Relaxed structures: Pm-3m VIr3(110) on R-3 TiNb3O6(10-11)

2 cells of VIr3(110) on 1 of TiNb3O6(10-11), with [1-1-1] along [1-10-1]; the film is strained by +4.0% and −1.1% in the plane and −0.7% along its normal. The learned potential PET-MAD placed the film on the substrate, for up to three pairs of terminations. DFT then relaxed up to 6 Å on each side of the interface, with the rest of the substrate held and the rest of the film rigid, and the same atoms of each slab alone.

The interface (30 Ir, 24 Nb, 48 O, 8 Ti and 10 V atoms), relaxed in r2SCAN+rVV10:
120
Lattice="6.6211 0 0 1.9035 6.3415 0 0 0 50.4" pbc="T T F"
O 1.625 0.918 6.784
O 4.371 2.261 7.229
Nb 2.299 2.566 7.543
O 7.024 3.34 7.785
Ti 5.228 3.79 7.985
O 3.219 4.379 8.155
O 5.484 5.669 8.253
Nb 1.663 0.123 8.555
Nb 4.212 1.126 9.011
O 6.366 0.586 9.151
Nb 7.215 2.46 9.746
O 5.064 3.034 9.698
Nb 3.054 3.518 10.136
O 7.782 4.29 10.45
O 3.457 5.619 10.623
O 4.437 0.357 10.946
Ti 8.093 6.026 11.078
Nb 2.516 1.01 11.191
O 0.473 1.513 11.57
O 3.21 2.823 12.037
O 8.212 5.673 12.914
O 2.437 0.65 13.386
Nb 0.383 1.143 13.74
Ti 3.346 2.489 13.877
O 5.096 1.821 13.963
O 1.324 2.892 14.321
O 3.626 4.232 14.509
Nb 1.692 5.005 14.836
Nb 4.238 6.041 15.22
O 6.368 5.482 15.354
O 3.15 1.599 15.779
Nb 5.28 1.039 15.912
Nb 1.205 2.076 16.297
O 5.891 2.848 16.624
O 1.573 4.189 16.812
O 4.422 5.259 17.17
Ti 6.172 4.591 17.255
Nb 2.513 5.938 17.393
O 5.178 0.088 17.747
O 1.306 1.407 18.219
O 6.308 4.258 19.096
O 2.437 5.576 19.568
Nb 7.004 6.068 19.922
O 3.193 0.405 20.144
Ti 1.442 1.073 20.059
O 6.041 1.475 20.502
O 1.723 2.816 20.691
Nb 6.409 3.589 21.017
Nb 2.335 4.625 21.402
O 4.464 4.066 21.535
O 1.246 0.182 21.961
Nb 5.28 5.965 22.094
Nb 5.922 0.66 22.478
O 3.988 1.432 22.805
O 6.291 2.773 22.994
Ti 4.268 3.175 23.437
O 2.518 3.843 23.351
Nb 7.231 4.522 23.574
O 5.178 5.014 23.928
O 7.927 6.332 24.4
O 4.404 2.841 25.277
O 7.16 4.156 25.747
Nb 5.112 4.646 26.092
Ti 8.092 6.014 26.239
O 3.217 5.357 26.323
O 4.128 0.058 26.69
O 6.422 1.408 26.885
Nb 4.486 2.192 27.217
Nb 7.039 3.228 27.6
O 2.562 2.668 27.704
O 7.901 5.122 28.086
Nb 3.38 4.543 28.256
Nb 5.951 5.635 28.637
O 4.007 6.338 28.988
O 4.397 1.399 29.2
O 7.231 2.421 29.469
Ti 2.348 1.663 29.774
Nb 5.332 3.086 29.907
O 3.136 3.52 30.052
O 6.685 5.388 30.504
V 5.452 0.221 31.814
Ir 0.799 1.85 31.794
Ir 5.099 5.111 31.84
V 3.046 3.548 31.88
Ir 3.058 1.167 32.908
Ir 5.18 2.66 32.901
Ir 2.864 5.806 32.954
Ir 7.342 4.205 33.067
Ir 5.322 0.294 34.31
V 0.886 1.847 34.31
Ir 2.962 3.447 34.416
V 5.133 4.988 34.391
Ir 3.09 1.059 35.645
Ir 5.221 2.66 35.673
Ir 7.335 4.255 35.684
Ir 2.864 5.839 35.681
V 5.346 0.278 37.011
Ir 0.854 1.865 37.011
V 2.987 3.449 37.011
Ir 5.116 5.035 37.011
Ir 3.102 1.073 38.344
Ir 5.234 2.657 38.346
Ir 7.364 4.243 38.344
Ir 2.875 5.828 38.346
Ir 5.345 0.279 39.655
V 0.858 1.859 39.714
Ir 2.986 3.45 39.655
V 5.12 5.03 39.714
Ir 3.098 1.067 40.988
Ir 5.236 2.658 40.99
Ir 7.361 4.238 40.988
Ir 2.877 5.829 40.99
Ir 0.859 1.864 42.3
Ir 5.121 5.034 42.3
V 5.349 0.278 42.471
V 2.99 3.449 42.471
Ir 3.14 1.093 43.562
Ir 5.202 2.629 43.565
Ir 7.402 4.263 43.562
Ir 2.844 5.799 43.565

The strained slab of Pm-3m VIr3(110) alone (30 Ir and 10 V atoms), relaxed in r2SCAN+rVV10:
40
Lattice="6.6211 0 0 1.9035 6.3415 0 0 0 25.6" pbc="T T F"
V 5.347 0.199 7.021
Ir 0.855 1.786 6.952
V 2.988 3.37 7.021
Ir 5.117 4.957 6.952
Ir 3.107 0.998 8.007
Ir 5.226 2.575 8.011
Ir 7.369 4.169 8.007
Ir 2.868 5.746 8.011
Ir 5.345 0.2 9.434
Ir 2.986 3.371 9.434
V 0.857 1.783 9.454
V 5.119 4.954 9.454
Ir 3.094 0.988 10.755
Ir 5.238 2.583 10.754
Ir 7.356 4.159 10.755
Ir 2.879 5.754 10.754
V 5.346 0.199 12.097
Ir 0.854 1.785 12.097
V 2.987 3.37 12.097
Ir 5.116 4.956 12.097
Ir 3.102 0.993 13.429
Ir 5.233 2.578 13.431
Ir 7.364 4.164 13.429
Ir 2.875 5.749 13.431
Ir 5.345 0.199 14.74
Ir 2.986 3.37 14.74
V 0.858 1.78 14.799
V 5.12 4.95 14.799
Ir 3.098 0.988 16.073
Ir 5.236 2.579 16.075
Ir 7.36 4.159 16.073
Ir 2.877 5.75 16.075
Ir 0.858 1.784 17.385
Ir 5.121 4.955 17.385
V 5.349 0.198 17.556
V 2.99 3.369 17.556
Ir 3.14 1.013 18.647
Ir 5.202 2.549 18.65
Ir 7.402 4.184 18.647
Ir 2.843 5.72 18.65

The interface (30 Ir, 24 Nb, 48 O, 8 Ti and 10 V atoms), relaxed in r2SCAN+rVV10:
120
Lattice="6.6211 0 0 1.9035 6.3415 0 0 0 50.4" pbc="T T F"
O 1.625 0.918 6.774
O 4.371 2.261 7.219
Nb 2.299 2.566 7.533
O 7.024 3.34 7.775
Ti 5.228 3.79 7.976
O 3.219 4.379 8.145
O 5.484 5.669 8.244
Nb 1.663 0.123 8.546
Nb 4.212 1.126 9.001
O 6.366 0.586 9.142
Nb 7.215 2.46 9.736
O 5.064 3.034 9.688
Nb 3.054 3.518 10.126
O 7.782 4.29 10.44
O 3.457 5.619 10.614
O 4.437 0.357 10.936
Ti 8.093 6.026 11.068
Nb 2.516 1.01 11.181
O 0.473 1.513 11.56
O 3.21 2.823 12.028
O 8.212 5.673 12.905
O 2.437 0.65 13.377
Nb 0.383 1.143 13.731
Ti 3.346 2.489 13.868
O 5.096 1.821 13.954
O 1.324 2.892 14.311
O 3.626 4.232 14.5
Nb 1.692 5.005 14.827
Nb 4.238 6.041 15.211
O 6.368 5.482 15.344
O 3.15 1.599 15.77
Nb 5.28 1.039 15.903
Nb 1.205 2.076 16.288
O 5.891 2.848 16.614
O 1.573 4.189 16.803
Ti 6.172 4.591 17.246
O 4.422 5.259 17.161
Nb 2.513 5.938 17.384
O 5.178 0.088 17.737
O 1.306 1.407 18.209
O 6.308 4.258 19.086
O 2.437 5.576 19.558
Nb 7.004 6.068 19.912
Ti 1.442 1.073 20.05
O 3.193 0.405 20.135
O 6.041 1.475 20.493
O 1.723 2.816 20.681
Nb 6.409 3.589 21.008
Nb 2.335 4.625 21.392
O 4.464 4.066 21.526
O 1.246 0.182 21.951
Nb 5.28 5.965 22.085
Nb 5.922 0.66 22.469
O 3.988 1.432 22.796
O 6.291 2.773 22.984
O 2.518 3.843 23.342
Ti 4.268 3.175 23.427
Nb 7.231 4.522 23.565
O 5.178 5.014 23.919
O 7.927 6.332 24.391
O 4.404 2.841 25.268
O 7.137 4.16 25.767
Nb 5.091 4.659 26.077
Ti 8.049 6.042 26.232
O 3.176 5.368 26.265
O 4.107 0.105 26.615
O 6.419 1.42 26.904
Nb 4.456 2.207 27.203
O 2.546 2.725 27.644
Nb 7.046 3.223 27.622
O 7.839 5.157 28.115
Nb 3.321 4.605 28.207
Nb 5.868 5.645 28.583
O 2.043 0.062 28.991
O 4.364 1.353 29.184
O 7.28 2.485 29.614
Nb 5.29 3.138 29.835
Ti 2.458 1.689 29.942
O 3.228 3.596 30.01
O 5.887 4.963 30.434
Ir 7.27 2.515 31.829
Ir 4.948 1.127 31.862
Ir 2.658 4.226 31.891
Ir 4.81 5.856 31.925
V 2.813 1.803 33.02
V 7.12 4.919 33.032
Ir 0.654 0.213 33.17
Ir 4.934 3.432 33.191
Ir 7.165 2.631 34.432
Ir 5.046 1.038 34.462
Ir 2.678 4.215 34.477
Ir 4.797 5.796 34.493
V 0.663 0.231 35.73
V 4.932 3.409 35.739
Ir 2.785 1.838 35.82
Ir 7.045 4.999 35.797
Ir 5.036 1.038 37.113
Ir 7.168 2.623 37.114
Ir 2.677 4.209 37.113
Ir 4.809 5.794 37.114
Ir 0.657 0.245 38.447
V 2.79 1.829 38.447
Ir 4.92 3.416 38.447
V 7.052 5 38.447
Ir 5.039 1.039 39.79
Ir 7.166 2.622 39.788
Ir 2.68 4.21 39.79
Ir 4.808 5.793 39.788
V 0.659 0.243 41.094
Ir 2.789 1.83 41.095
V 4.921 3.413 41.094
Ir 7.051 5.001 41.095
Ir 5.036 1.035 42.526
Ir 7.176 2.627 42.532
Ir 2.677 4.205 42.526
Ir 4.817 5.797 42.532
V 2.794 1.828 43.528
V 7.056 4.998 43.528
Ir 0.66 0.244 43.592
Ir 4.923 3.414 43.592

The strained slab of Pm-3m VIr3(110) alone (30 Ir and 10 V atoms), relaxed in r2SCAN+rVV10:
40
Lattice="6.6211 0 0 1.9035 6.3415 0 0 0 25.6" pbc="T T F"
Ir 4.997 1.022 6.963
Ir 7.209 2.667 6.963
Ir 2.639 4.193 6.963
Ir 4.85 5.838 6.963
V 2.791 1.846 8.066
V 7.053 5.016 8.065
Ir 0.661 0.259 8.23
Ir 4.924 3.43 8.23
Ir 5.044 1.057 9.534
Ir 7.163 2.633 9.534
Ir 2.686 4.227 9.534
Ir 4.804 5.803 9.534
V 0.66 0.258 10.811
V 4.923 3.429 10.811
Ir 2.793 1.845 10.878
Ir 7.055 5.016 10.879
Ir 5.038 1.053 12.169
Ir 7.169 2.638 12.171
Ir 2.679 4.224 12.169
Ir 4.811 5.809 12.171
Ir 0.659 0.26 13.504
V 2.792 1.844 13.504
Ir 4.921 3.43 13.504
V 7.054 5.015 13.504
Ir 5.041 1.054 14.847
Ir 7.168 2.637 14.845
Ir 2.682 4.225 14.847
Ir 4.809 5.808 14.845
V 0.66 0.258 16.15
Ir 2.79 1.845 16.151
V 4.923 3.428 16.15
Ir 7.053 5.016 16.151
Ir 5.037 1.05 17.582
Ir 7.178 2.641 17.588
Ir 2.678 4.22 17.582
Ir 4.819 5.812 17.588
Ir 0.662 0.258 18.649
V 2.795 1.843 18.584
Ir 4.924 3.429 18.649
V 7.058 5.013 18.584
